Relaxed structures from a DFT study of an O vacancy holding one H in amorphous In-Zn oxide (In:Zn = 1:3)

They can include metastable forms and reference structures, such as a clean host or a free molecule. Learned potentials proposed many of the starting structures, and made any amorphous part.

A periodic cell (HIn18O80Zn54, charge +1), relaxed in r2SCAN:
153
Lattice="12.2725 0 0 0 12.2725 0 0 0 12.2725" pbc="T T T"
Zn 1.968 0.47 0.03
O 9.892 6.446 0.127
O 0.228 9.129 0.098
Zn 2.32 9.34 0.214
O 6.899 1.829 0.285
O 12.231 12.158 0.35
In 8.995 1.632 0.433
Zn 3.564 2.842 0.468
O 4.595 6.791 0.538
O 9.392 10.159 0.621
Zn 5.332 5.018 0.737
Zn 9.108 8.167 0.702
O 10.872 2.537 0.825
In 10.514 4.585 0.801
O 0.357 4.583 1.102
O 7.221 5.278 1.206
O 1.898 7.5 1.292
O 2.044 1.928 1.391
Zn 5.226 11.114 1.44
O 3.899 9.624 1.464
Zn 5.792 2.079 1.885
O 4.565 3.635 1.894
Zn 12.237 8.628 1.936
Zn 0.304 2.691 2.01
O 9.087 0.485 2.159
Zn 1.07 5.909 2.311
O 7.068 10.757 2.262
Zn 0.174 11.837 2.317
Zn 7.179 6.782 2.365
In 3.789 7.514 2.395
O 4.89 0.411 2.545
Zn 9.492 10.739 2.487
O 8.616 8.11 2.625
O 9.934 4.729 2.794
Zn 3.035 1.1 2.901
Zn 7.99 4.211 2.864
O 11.447 10.209 2.883
Zn 7.399 0.306 3.116
O 2.807 5.764 3.119
O 12.012 1.245 3.177
O 7.185 2.531 3.199
O 11.989 7.136 3.167
Zn 3.236 10.234 3.201
O 2.015 11.692 3.184
O 5.724 7.538 3.375
In 9.891 6.769 3.743
In 6.729 9.37 3.725
Zn 10.164 0.908 3.767
In 3.699 4.167 3.905
O 2.736 8.483 3.975
O 7.913 5.79 4.07
O 0.554 3.686 4.322
Zn 10.919 3.977 4.333
O 3.846 2.14 4.409
O 4.832 10.116 4.483
O 9.358 11.405 4.456
Zn 1.017 7.863 4.563
Zn 4.835 12.076 4.694
O 6.673 0.376 4.912
O 5.485 4.558 4.92
Zn 0.15 1.833 5.069
In 6.182 2.522 5.085
Zn 6.252 6.348 5.092
Zn 1.573 11.431 5.099
O 10.322 2.274 5.152
In 10.996 10.29 5.222
O 10.27 8.224 5.26
Zn 3.82 8.621 5.529
O 0.74 9.608 5.531
O 10.339 5.372 5.61
O 12.089 12.128 5.562
O 7.509 9.498 5.659
Zn 1.065 4.743 5.897
Zn 8.426 4.926 5.87
Zn 7.957 11.473 5.933
O 3.243 12.208 5.88
O 2.962 4.293 6.001
O 0.965 6.702 6.122
Zn 11.405 7.021 6.342
O 7.712 3.212 6.387
O 5.051 7.352 6.357
In 3.221 2.231 6.544
O 7.686 6.507 6.696
Zn 4.13 5.577 6.815
O 1.181 1.907 6.882
In 8.885 8.315 6.911
Zn 6.03 9.049 6.878
O 5.257 1.894 6.974
In 9.434 2.073 7.012
Zn 1.296 9.37 7.347
Zn 0.174 0.187 7.43
O 3.317 9.18 7.4
O 10.095 10.092 7.36
O 8.241 0.343 7.543
O 5.804 10.902 7.553
In 3.673 11.256 7.673
O 0.177 4.599 7.75
Zn 10.534 5.061 7.774
Zn 6.512 3.145 8.005
O 10.345 7.034 8.013
Zn 6.249 0.546 8.127
O 5.553 4.789 8.096
O 1.548 11.238 8.092
O 10.973 1.176 8.201
O 9.427 3.675 8.406
Zn 0.951 6.321 8.426
O 7.328 8.545 8.448
O 2.932 6.134 8.469
In 6.845 6.409 8.616
In 0.68 2.801 8.775
O 0.608 8.311 8.753
Zn 11.125 9.222 8.78
O 2.901 3.123 8.882
In 9.629 11.961 9.115
In 3.657 8.002 9.157
O 4.351 0.06 9.317
Zn 6.504 10.258 9.297
O 6.633 1.964 9.597
In 4.09 4.757 9.656
O 11.464 11.019 9.807
Zn 3.208 1.536 9.905
O 5.21 6.693 9.957
Zn 1.105 11.489 9.961
Zn 9.906 3.02 10.112
O 8.349 6.375 10.06
O 4.968 9.378 10.133
O 8.165 10.763 10.132
Zn 10.35 6.667 10.219
Zn 8.406 8.617 10.201
O 1.225 1.177 10.264
O 12.246 6.191 10.352
O 11.875 3.331 10.538
O 10.322 8.643 10.505
O 9.84 1.086 10.838
Zn 0.531 8.013 10.769
O 2.523 8.041 10.911
Zn 4.194 10.992 10.879
Zn 6.897 3.246 11.108
Zn 5.771 0.923 11.154
O 5.089 3.995 11.332
Zn 0.651 4.741 11.414
O 2.362 11.021 11.424
Zn 11.779 1.51 11.499
H 2.428 4.981 11.466
Zn 5.589 7.911 11.487
O 8.777 3.722 11.611
O 3.882 1.294 11.709
Zn 8.113 5.67 11.8
In 11.085 10.517 11.782
O 7.382 8.473 11.931
O 5.867 11.389 11.893
Zn 2.753 6.519 12.076
Zn 7.579 10.504 12.138

A periodic cell (HIn18O80Zn54, charge +1), relaxed in HSE06:
153
Lattice="12.2725 0 0 0 12.2725 0 0 0 12.2725" pbc="T T T"
O 9.923 6.409 0.092
O 0.218 9.129 0.111
Zn 2.322 9.337 0.213
O 6.914 1.818 0.293
O 12.238 12.165 0.347
In 9.001 1.631 0.443
Zn 3.558 2.86 0.448
O 4.611 6.801 0.546
Zn 9.157 8.166 0.64
O 9.398 10.18 0.595
Zn 5.35 5.026 0.747
O 10.865 2.547 0.808
In 10.519 4.583 0.831
O 0.353 4.585 1.106
O 7.228 5.313 1.219
O 1.916 7.508 1.291
O 2.046 1.93 1.368
Zn 5.258 11.105 1.443
O 3.909 9.627 1.475
Zn 5.798 2.084 1.889
O 4.568 3.629 1.882
Zn 0.299 2.667 1.981
Zn 12.211 8.643 1.952
O 9.081 0.483 2.16
Zn 1.088 5.922 2.3
O 7.08 10.735 2.323
Zn 0.163 11.844 2.322
Zn 7.229 6.844 2.363
In 3.794 7.514 2.392
O 4.898 0.403 2.546
Zn 9.449 10.704 2.489
O 8.73 8.079 2.559
O 9.931 4.725 2.806
Zn 3.033 1.092 2.869
Zn 7.96 4.244 2.864
O 11.429 10.221 2.886
Zn 7.404 0.308 3.13
O 2.835 5.751 3.096
O 12 1.253 3.176
O 7.187 2.539 3.205
O 12.003 7.136 3.165
Zn 3.215 10.222 3.195
O 2.01 11.69 3.187
O 5.738 7.565 3.361
In 9.911 6.763 3.738
Zn 10.162 0.89 3.774
In 6.636 9.408 3.781
In 3.729 4.17 3.895
O 2.734 8.467 3.969
O 7.924 5.821 4.074
O 3.823 2.143 4.381
O 0.534 3.676 4.373
Zn 10.902 3.963 4.352
O 4.778 10.139 4.52
O 9.361 11.397 4.47
Zn 1.01 7.866 4.571
Zn 4.822 12.108 4.689
O 6.668 0.383 4.921
O 5.515 4.541 4.88
Zn 0.121 1.835 5.083
In 6.21 2.526 5.088
Zn 6.245 6.348 5.08
Zn 1.562 11.439 5.099
O 10.296 2.259 5.167
In 10.991 10.288 5.229
O 10.27 8.214 5.252
Zn 3.783 8.616 5.544
O 0.731 9.614 5.534
O 10.332 5.365 5.622
O 12.088 12.134 5.567
O 7.498 9.49 5.66
Zn 1.085 4.75 5.909
Zn 8.417 4.938 5.872
Zn 7.963 11.471 5.939
O 3.232 12.225 5.891
O 2.989 4.289 5.991
O 0.96 6.71 6.129
Zn 11.396 7.016 6.348
O 5.035 7.352 6.336
O 7.708 3.217 6.401
In 3.213 2.217 6.482
O 7.668 6.513 6.701
Zn 4.111 5.589 6.847
O 1.2 1.916 6.927
O 5.236 1.905 6.95
In 8.885 8.296 6.896
Zn 6.03 9.032 6.887
In 9.417 2.06 7.022
O 10.091 10.055 7.339
Zn 0.168 0.204 7.437
O 3.311 9.178 7.42
Zn 1.289 9.375 7.355
O 5.78 10.89 7.549
O 8.222 0.34 7.551
In 3.659 11.252 7.664
O 0.204 4.607 7.763
Zn 10.558 5.033 7.755
Zn 6.479 3.144 7.998
O 10.332 7.011 8.011
Zn 6.226 0.546 8.11
O 5.551 4.801 8.11
O 1.544 11.239 8.088
O 10.924 1.125 8.192
O 9.453 3.655 8.4
Zn 0.955 6.336 8.445
O 7.328 8.534 8.436
O 2.941 6.149 8.487
In 6.848 6.406 8.618
In 0.748 2.843 8.797
O 0.582 8.324 8.756
Zn 11.099 9.227 8.796
O 2.908 3.166 8.955
In 9.614 11.97 9.13
In 3.659 8.009 9.172
O 4.338 0.048 9.299
Zn 6.495 10.242 9.276
O 6.602 1.959 9.59
In 4.106 4.779 9.674
O 11.446 11.018 9.827
Zn 3.227 1.536 9.9
O 5.212 6.706 9.948
Zn 1.101 11.486 9.955
Zn 9.912 3.02 10.119
O 8.337 6.361 10.053
O 4.965 9.377 10.136
O 8.161 10.758 10.096
Zn 10.356 6.659 10.203
Zn 8.406 8.589 10.176
O 1.237 1.172 10.261
O 12.262 6.19 10.353
O 11.89 3.321 10.521
O 10.314 8.628 10.52
Zn 0.525 8.016 10.773
O 9.826 1.081 10.852
O 2.518 8.044 10.905
Zn 4.199 10.999 10.872
Zn 6.897 3.224 11.105
Zn 5.78 0.916 11.172
O 5.107 4.018 11.335
Zn 0.637 4.739 11.42
O 2.366 11.014 11.419
Zn 11.77 1.5 11.473
H 2.448 4.972 11.486
Zn 5.599 7.914 11.486
O 8.768 3.71 11.611
O 3.896 1.3 11.707
Zn 8.139 5.653 11.802
In 11.102 10.532 11.799
O 7.4 8.467 11.911
O 5.88 11.377 11.894
Zn 2.776 6.534 12.078
Zn 7.602 10.493 12.073
Zn 1.973 0.478 12.27

A periodic cell (HIn18O80Zn54, charge -1), relaxed in r2SCAN:
153
Lattice="12.2725 0 0 0 12.2725 0 0 0 12.2725" pbc="T T T"
Zn 1.985 0.481 0.109
O 6.967 1.863 0.205
O 9.818 6.424 0.214
O 0.265 9.062 0.194
Zn 2.353 9.28 0.261
O 12.218 12.088 0.38
In 9.044 1.596 0.464
Zn 3.06 3.042 0.486
Zn 5.405 4.981 0.585
O 4.853 6.874 0.589
Zn 9.001 8.144 0.737
O 9.387 10.153 0.652
In 10.471 4.53 0.828
O 10.93 2.46 0.872
O 2.081 7.299 1.094
O 0.29 4.552 1.2
O 7.268 5.198 1.293
Zn 5.25 11.069 1.414
O 3.921 9.612 1.488
O 1.992 1.777 1.586
Zn 5.68 2.223 1.65
O 4.407 3.722 1.709
Zn 12.027 8.699 1.997
O 8.927 0.509 2.221
Zn 0.271 2.662 2.153
Zn 1.091 5.972 2.194
O 7.066 10.701 2.288
O 5.017 0.48 2.357
Zn 7.09 6.71 2.386
In 3.815 7.447 2.364
Zn 0.192 11.844 2.35
Zn 9.364 10.793 2.508
O 8.537 8.065 2.659
O 9.908 4.664 2.836
Zn 7.948 4.166 2.896
O 11.372 10.261 2.928
Zn 7.088 0.364 2.995
Zn 3.193 0.997 2.971
O 7.015 2.537 3.135
O 11.967 7.148 3.117
O 11.902 1.175 3.25
O 2.734 5.79 3.217
Zn 3.289 10.234 3.225
O 2.038 11.662 3.259
O 5.696 7.501 3.447
In 9.847 6.714 3.743
In 6.75 9.307 3.738
Zn 10.042 0.897 3.792
In 3.66 4.161 3.89
O 2.737 8.47 3.915
O 7.893 5.753 4.122
O 3.862 2.147 4.425
O 0.508 3.584 4.361
Zn 10.883 3.929 4.378
Zn 1.038 7.818 4.516
O 4.843 10.074 4.522
O 9.364 11.374 4.491
O 6.66 0.349 4.924
O 5.452 4.539 4.889
In 6.103 2.491 5.05
Zn 0.074 1.752 5.129
Zn 6.22 6.306 5.144
O 10.246 2.239 5.197
O 10.247 8.199 5.232
In 11 10.265 5.233
Zn 1.588 11.387 5.158
Zn 4.958 11.864 5.237
Zn 3.793 8.564 5.503
O 0.737 9.553 5.536
O 10.318 5.347 5.629
O 12.108 12.071 5.645
O 7.502 9.479 5.679
Zn 1.036 4.714 5.889
Zn 8.406 4.878 5.897
Zn 7.988 11.459 5.902
O 2.931 4.273 5.992
O 3.213 12.195 6.014
O 0.949 6.664 6.053
Zn 11.403 6.991 6.308
O 7.626 3.185 6.4
O 5.025 7.344 6.371
In 3.183 2.242 6.61
O 7.681 6.463 6.742
O 1.126 1.883 6.926
Zn 4.054 5.552 6.903
In 8.889 8.287 6.911
Zn 6.019 9.001 6.891
O 5.224 1.833 6.958
In 9.347 2.057 7.051
O 3.262 9.209 7.336
Zn 1.242 9.316 7.368
O 10.132 10.05 7.394
Zn 0.15 0.171 7.515
O 8.222 0.278 7.537
O 5.719 10.915 7.482
O 0.155 4.616 7.776
In 3.59 11.241 7.84
Zn 10.504 5.102 7.857
Zn 6.344 3.152 7.996
O 10.389 7.072 7.986
Zn 6.257 0.514 8.116
O 10.895 1.132 8.212
O 5.456 4.807 8.171
O 1.486 11.176 8.181
O 9.393 3.681 8.415
O 2.915 6.202 8.418
O 7.353 8.551 8.427
Zn 0.963 6.28 8.478
In 6.886 6.337 8.673
In 0.752 2.836 8.81
O 2.922 3.089 8.794
O 0.635 8.242 8.815
Zn 11.13 9.102 8.816
In 3.642 8.063 9.084
In 9.654 11.885 9.1
Zn 6.532 10.252 9.237
O 4.326 0.104 9.4
O 6.628 1.892 9.526
O 5.258 6.923 9.823
O 11.477 10.959 9.842
In 4.105 4.947 9.906
Zn 3.218 1.633 9.993
O 4.946 9.501 10.047
Zn 9.957 2.935 10.072
O 8.449 6.404 10.067
O 8.187 10.726 10.092
Zn 1.103 11.463 10.065
Zn 8.448 8.549 10.172
O 1.251 1.137 10.342
O 11.841 3.252 10.494
O 0.046 6.087 10.514
Zn 10.415 6.612 10.515
O 10.363 8.601 10.575
O 9.835 1.02 10.857
Zn 7.179 3.119 10.923
Zn 0.657 7.902 10.865
O 2.612 8.126 10.894
Zn 4.197 11.018 10.932
O 6.069 4.631 11.051
Zn 5.729 0.974 11.175
Zn 5.612 7.997 11.422
Zn 11.792 1.462 11.525
Zn 0.719 4.548 11.506
O 2.391 11.044 11.537
H 1.977 3.484 11.614
O 8.975 3.708 11.646
Zn 7.971 5.549 11.74
O 3.94 1.56 11.783
In 11.101 10.433 11.809
Zn 3.07 6.441 11.879
O 7.4 8.534 11.88
O 5.9 11.424 11.882
Zn 7.618 10.534 12.064

A periodic cell (HIn18O80Zn54, charge -1), relaxed in HSE06:
153
Lattice="12.2725 0 0 0 12.2725 0 0 0 12.2725" pbc="T T T"
Zn 1.979 0.489 0.078
O 6.986 1.865 0.213
O 9.819 6.412 0.208
O 0.259 9.065 0.196
Zn 2.359 9.287 0.257
O 12.214 12.087 0.378
In 9.053 1.597 0.47
Zn 3.079 3.032 0.481
Zn 5.424 4.995 0.59
O 4.859 6.887 0.602
O 9.392 10.162 0.635
Zn 9.003 8.147 0.723
In 10.458 4.533 0.849
O 10.924 2.471 0.856
O 2.086 7.307 1.099
O 0.271 4.559 1.193
O 7.276 5.212 1.31
Zn 5.275 11.066 1.419
O 3.926 9.619 1.497
O 1.998 1.769 1.575
Zn 5.699 2.223 1.668
O 4.429 3.718 1.697
Zn 12.02 8.706 2.002
Zn 0.273 2.649 2.127
O 8.927 0.509 2.216
Zn 1.095 5.971 2.189
O 7.073 10.688 2.329
O 5.027 0.477 2.357
Zn 7.107 6.728 2.399
In 3.812 7.447 2.364
Zn 0.191 11.851 2.355
Zn 9.35 10.786 2.503
O 8.568 8.054 2.645
O 9.902 4.671 2.845
Zn 7.927 4.184 2.909
O 11.366 10.268 2.926
Zn 7.094 0.359 3.013
Zn 3.199 0.995 2.963
O 11.967 7.15 3.111
O 11.895 1.186 3.244
O 7.025 2.534 3.155
O 2.761 5.765 3.18
Zn 3.285 10.22 3.23
O 2.045 11.657 3.265
O 5.696 7.512 3.443
In 9.847 6.713 3.744
Zn 10.044 0.883 3.799
In 6.72 9.309 3.762
In 3.686 4.164 3.891
O 2.737 8.453 3.916
O 7.898 5.77 4.135
O 3.854 2.156 4.421
O 0.487 3.594 4.38
Zn 10.866 3.924 4.392
Zn 1.026 7.828 4.516
O 4.83 10.07 4.543
O 9.368 11.367 4.499
O 6.659 0.349 4.938
O 5.475 4.524 4.864
Zn 0.056 1.762 5.128
In 6.108 2.484 5.056
Zn 6.208 6.303 5.144
O 10.223 2.232 5.205
O 10.245 8.191 5.222
In 10.996 10.26 5.234
Zn 1.581 11.396 5.158
Zn 4.966 11.851 5.272
Zn 3.777 8.559 5.514
O 0.729 9.557 5.54
O 10.305 5.34 5.64
O 12.1 12.069 5.633
O 7.504 9.466 5.675
Zn 1.051 4.724 5.888
Zn 8.391 4.883 5.907
Zn 7.995 11.453 5.91
O 2.951 4.279 5.984
O 0.942 6.672 6.044
O 3.211 12.198 6.026
Zn 11.397 6.986 6.305
O 7.617 3.182 6.409
O 5.016 7.342 6.366
In 3.174 2.247 6.596
O 7.667 6.465 6.753
O 5.212 1.84 6.946
O 1.119 1.885 6.923
Zn 4.038 5.556 6.942
In 8.894 8.271 6.901
Zn 6.028 8.989 6.888
In 9.332 2.048 7.053
O 3.264 9.208 7.359
Zn 1.246 9.317 7.372
O 10.133 10.022 7.37
Zn 0.138 0.174 7.501
O 8.211 0.279 7.545
O 5.706 10.91 7.474
O 0.174 4.623 7.779
Zn 10.52 5.084 7.835
In 3.577 11.237 7.836
Zn 6.322 3.154 7.994
O 10.383 7.06 7.976
Zn 6.242 0.522 8.111
O 10.864 1.1 8.199
O 5.456 4.816 8.199
O 1.48 11.179 8.176
O 9.408 3.665 8.403
O 2.914 6.221 8.439
O 7.361 8.549 8.415
Zn 0.962 6.286 8.507
In 6.891 6.341 8.679
In 0.781 2.851 8.795
O 2.918 3.057 8.757
O 0.617 8.253 8.817
Zn 11.112 9.104 8.82
In 3.644 8.067 9.099
In 9.642 11.9 9.116
Zn 6.522 10.235 9.219
O 4.323 0.09 9.38
O 6.609 1.9 9.533
O 5.27 6.941 9.814
In 4.134 4.98 9.941
O 11.457 10.966 9.856
Zn 3.223 1.626 9.978
Zn 9.965 2.942 10.072
O 8.452 6.406 10.053
O 4.942 9.501 10.051
O 8.178 10.732 10.065
Zn 1.095 11.461 10.058
Zn 8.451 8.534 10.157
O 1.255 1.129 10.349
O 11.855 3.237 10.456
O 0.051 6.089 10.517
Zn 10.418 6.619 10.524
O 10.359 8.603 10.579
O 9.82 1.022 10.865
Zn 7.183 3.116 10.934
Zn 0.657 7.907 10.867
O 2.61 8.131 10.892
Zn 4.204 11.03 10.924
O 6.12 4.66 11.061
Zn 5.742 0.975 11.194
Zn 5.615 8.001 11.426
Zn 11.783 1.453 11.503
Zn 0.694 4.531 11.504
O 2.395 11.04 11.527
H 1.973 3.478 11.611
O 8.987 3.708 11.647
Zn 7.979 5.542 11.734
O 3.947 1.558 11.761
In 11.108 10.436 11.816
Zn 3.081 6.458 11.889
O 7.407 8.535 11.864
O 5.908 11.42 11.885
Zn 7.633 10.531 12.019

A periodic cell (HIn18O80Zn54, charge +1), relaxed in r2SCAN:
153
Lattice="12.2725 0 0 0 12.2725 0 0 0 12.2725" pbc="T T T"
Zn 1.999 0.473 0.088
O 9.943 6.434 0.093
O 0.228 9.106 0.079
Zn 2.327 9.297 0.203
O 6.932 1.85 0.26
In 9.033 1.654 0.45
Zn 3.404 2.981 0.427
O 12.253 12.144 0.365
O 4.557 6.778 0.51
O 9.398 10.162 0.613
In 10.6 4.576 0.71
Zn 5.331 5.018 0.682
Zn 9.13 8.163 0.666
H 1.135 4.425 0.785
O 10.954 2.544 0.859
O 7.216 5.288 1.185
O 1.891 7.469 1.305
O 0.419 4.555 1.44
Zn 5.218 11.108 1.427
O 2.01 1.944 1.452
O 3.897 9.622 1.463
Zn 5.773 2.133 1.814
O 4.523 3.653 1.855
Zn 12.244 8.624 1.925
O 9.048 0.489 2.16
Zn 0.283 2.608 2.223
O 7.066 10.737 2.236
Zn 7.181 6.795 2.341
Zn 0.179 11.79 2.322
In 3.809 7.527 2.369
O 4.945 0.428 2.517
Zn 1.129 6.025 2.527
Zn 9.474 10.728 2.483
O 8.637 8.1 2.585
O 9.966 4.732 2.718
Zn 8.011 4.215 2.809
Zn 3.092 1.104 2.895
O 11.442 10.182 2.885
Zn 7.308 0.325 3.05
O 7.157 2.559 3.171
O 2.883 5.797 3.202
O 11.982 7.178 3.217
Zn 3.236 10.246 3.201
O 2.03 11.714 3.197
O 11.944 1.128 3.253
O 5.738 7.553 3.364
In 9.88 6.759 3.714
In 6.723 9.388 3.731
Zn 10.084 0.873 3.799
In 3.754 4.152 3.902
O 7.919 5.778 4.045
O 2.741 8.494 3.965
O 0.5 3.613 4.307
Zn 10.864 3.952 4.307
O 3.898 2.125 4.417
O 9.347 11.362 4.449
O 4.829 10.14 4.478
Zn 1.035 7.904 4.616
Zn 4.843 12.09 4.747
O 6.69 0.375 4.9
O 5.502 4.563 4.96
Zn 0.084 1.783 5.128
In 6.203 2.518 5.083
Zn 6.255 6.364 5.079
Zn 1.565 11.46 5.109
O 10.279 2.26 5.162
O 10.236 8.215 5.242
In 10.988 10.268 5.226
Zn 3.828 8.635 5.521
O 0.75 9.622 5.548
O 10.321 5.351 5.585
O 12.067 12.09 5.628
O 7.489 9.502 5.667
Zn 1.048 4.685 5.873
Zn 8.404 4.926 5.858
Zn 7.966 11.473 5.93
O 3.239 12.214 5.904
O 2.95 4.277 5.971
O 0.932 6.66 6.108
Zn 11.367 7.002 6.294
O 5.049 7.362 6.343
O 7.703 3.219 6.412
In 3.224 2.235 6.563
O 7.671 6.506 6.692
Zn 4.127 5.566 6.798
O 1.179 1.878 6.865
In 8.868 8.314 6.91
Zn 6.016 9.057 6.899
O 5.265 1.875 6.972
In 9.423 2.091 7.04
O 10.092 10.078 7.345
O 3.338 9.207 7.399
Zn 1.318 9.424 7.362
Zn 0.172 0.157 7.478
O 8.277 0.338 7.547
O 5.814 10.925 7.574
O 0.173 4.567 7.724
In 3.689 11.283 7.707
Zn 10.54 5.059 7.76
Zn 6.462 3.154 8.014
O 10.335 7.027 7.986
Zn 6.284 0.551 8.138
O 5.509 4.791 8.108
O 1.573 11.256 8.146
O 11.002 1.225 8.23
Zn 0.95 6.361 8.302
O 9.443 3.685 8.43
O 2.922 6.155 8.419
O 7.319 8.548 8.453
In 6.822 6.403 8.612
In 0.634 2.752 8.745
O 0.612 8.339 8.729
O 2.882 3.11 8.84
Zn 11.121 9.231 8.771
In 3.641 8.009 9.159
In 9.634 11.992 9.152
Zn 6.502 10.267 9.318
O 4.341 0.086 9.363
O 6.659 1.95 9.585
In 4.033 4.781 9.682
O 11.465 11.029 9.803
Zn 3.185 1.565 9.931
O 5.193 6.715 9.938
Zn 1.113 11.493 10.014
Zn 9.972 3.037 10.12
O 8.336 6.364 10.054
O 4.957 9.389 10.137
O 8.168 10.781 10.143
O 12.223 6.21 10.245
Zn 10.331 6.666 10.163
Zn 8.396 8.624 10.195
O 1.204 1.185 10.277
O 10.311 8.642 10.489
O 11.939 3.405 10.578
Zn 0.535 7.998 10.74
O 9.896 1.115 10.862
O 2.519 8.001 10.924
Zn 4.195 10.996 10.89
Zn 1.009 4.798 10.956
Zn 6.962 3.248 11.07
Zn 5.732 0.97 11.169
O 5.183 4.026 11.268
Zn 11.841 1.543 11.541
Zn 5.574 7.901 11.483
O 2.374 11.026 11.468
O 8.847 3.722 11.633
O 3.847 1.385 11.75
Zn 8.136 5.667 11.8
In 11.096 10.515 11.782
O 7.377 8.475 11.924
O 5.863 11.421 11.888
Zn 2.687 6.394 12.055
Zn 7.571 10.51 12.148

A periodic cell (HIn18O80Zn54, charge +1), relaxed in HSE06:
153
Lattice="12.2725 0 0 0 12.2725 0 0 0 12.2725" pbc="T T T"
O 9.99 6.375 0.031
Zn 2.009 0.488 0.064
O 0.207 9.1 0.093
Zn 2.327 9.291 0.207
O 6.941 1.835 0.265
Zn 3.386 3.014 0.412
O -0.001 12.154 0.373
In 9.035 1.649 0.469
O 4.581 6.795 0.516
Zn 9.227 8.166 0.55
O 9.402 10.201 0.578
In 10.596 4.559 0.74
Zn 5.355 5.03 0.686
H 1.128 4.404 0.796
O 10.951 2.543 0.859
O 7.223 5.349 1.197
O 1.921 7.485 1.301
O 2.013 1.952 1.447
O 0.418 4.559 1.441
Zn 5.256 11.1 1.432
O 3.909 9.632 1.486
Zn 5.778 2.142 1.815
O 4.528 3.655 1.839
Zn 12.214 8.638 1.945
O 9.031 0.485 2.167
Zn 0.291 2.602 2.234
Zn 7.262 6.908 2.317
O 7.08 10.708 2.314
Zn 0.168 11.798 2.339
In 3.826 7.531 2.366
O 4.96 0.423 2.519
Zn 1.161 6.036 2.5
O 8.822 8.059 2.466
Zn 9.406 10.662 2.491
O 9.959 4.723 2.73
Zn 7.968 4.271 2.806
Zn 3.098 1.103 2.873
O 11.422 10.193 2.889
Zn 7.305 0.33 3.066
O 7.152 2.585 3.176
O 2.919 5.784 3.168
O 12.015 7.171 3.219
Zn 3.2 10.232 3.201
O 2.027 11.722 3.213
O 11.933 1.132 3.263
O 5.769 7.601 3.339
In 9.917 6.748 3.696
Zn 10.083 0.842 3.805
In 6.581 9.461 3.82
In 3.787 4.154 3.89
O 7.934 5.835 4.04
O 2.743 8.471 3.962
O 0.478 3.605 4.326
Zn 10.841 3.93 4.322
O 3.897 2.128 4.405
O 4.742 10.189 4.542
O 9.349 11.345 4.465
Zn 1.032 7.901 4.627
Zn 4.817 12.152 4.765
O 6.684 0.384 4.914
O 5.528 4.564 4.931
Zn 0.058 1.783 5.143
In 6.226 2.531 5.084
Zn 6.252 6.382 5.052
Zn 1.558 11.473 5.121
O 10.258 2.237 5.178
O 10.236 8.198 5.23
In 10.988 10.255 5.228
O 10.315 5.334 5.597
Zn 3.772 8.636 5.552
O 0.751 9.623 5.553
O 12.058 12.082 5.634
O 7.47 9.501 5.679
Zn 8.39 4.947 5.846
Zn 1.058 4.684 5.875
Zn 7.981 11.475 5.938
O 3.22 12.247 5.939
O 2.97 4.278 5.952
O 0.922 6.66 6.121
Zn 11.353 6.992 6.3
O 5.031 7.371 6.315
O 7.707 3.227 6.416
In 3.219 2.241 6.54
O 7.649 6.514 6.693
Zn 4.119 5.576 6.811
O 1.182 1.882 6.881
In 8.867 8.292 6.888
Zn 6.01 9.041 6.919
O 5.255 1.888 6.952
In 9.413 2.083 7.049
O 10.092 10.029 7.323
O 3.326 9.205 7.432
Zn 1.302 9.428 7.378
Zn 0.161 0.162 7.48
O 8.277 0.338 7.559
O 5.789 10.922 7.577
O 0.188 4.555 7.726
Zn 10.555 5.024 7.738
In 3.673 11.279 7.71
Zn 6.449 3.153 8.004
O 10.316 6.997 7.982
Zn 6.27 0.553 8.121
O 5.51 4.797 8.109
O 10.978 1.199 8.237
O 1.563 11.257 8.15
Zn 0.95 6.364 8.312
O 9.455 3.663 8.431
O 2.93 6.158 8.433
O 7.316 8.534 8.44
In 6.824 6.393 8.611
In 0.661 2.758 8.748
O 0.577 8.35 8.734
Zn 11.086 9.231 8.797
O 2.887 3.121 8.854
In 3.639 8.005 9.177
In 9.625 12.014 9.18
Zn 6.492 10.252 9.3
O 4.324 0.07 9.36
O 6.633 1.942 9.576
In 4.049 4.781 9.68
O 11.441 11.023 9.83
Zn 3.191 1.562 9.925
O 5.193 6.721 9.921
O 8.321 6.339 10.041
Zn 1.107 11.49 10.015
Zn 9.971 3.035 10.133
Zn 10.341 6.642 10.143
O 4.954 9.382 10.138
O 8.163 10.779 10.099
O 12.249 6.201 10.224
Zn 8.391 8.588 10.158
O 1.21 1.179 10.277
O 10.292 8.611 10.517
O 11.944 3.383 10.555
Zn 0.526 7.993 10.744
O 9.882 1.108 10.885
O 2.511 8.004 10.919
Zn 4.196 10.991 10.89
Zn 1.002 4.782 10.951
Zn 6.963 3.221 11.067
Zn 5.729 0.962 11.184
O 5.211 4.059 11.258
Zn 11.834 1.542 11.538
Zn 5.593 7.898 11.472
O 2.375 11.02 11.473
O 8.837 3.704 11.646
O 3.851 1.408 11.747
Zn 8.161 5.652 11.801
In 11.121 10.548 11.813
O 7.4 8.468 11.899
O 5.874 11.407 11.892
Zn 2.721 6.411 12.064
Zn 7.597 10.498 12.069
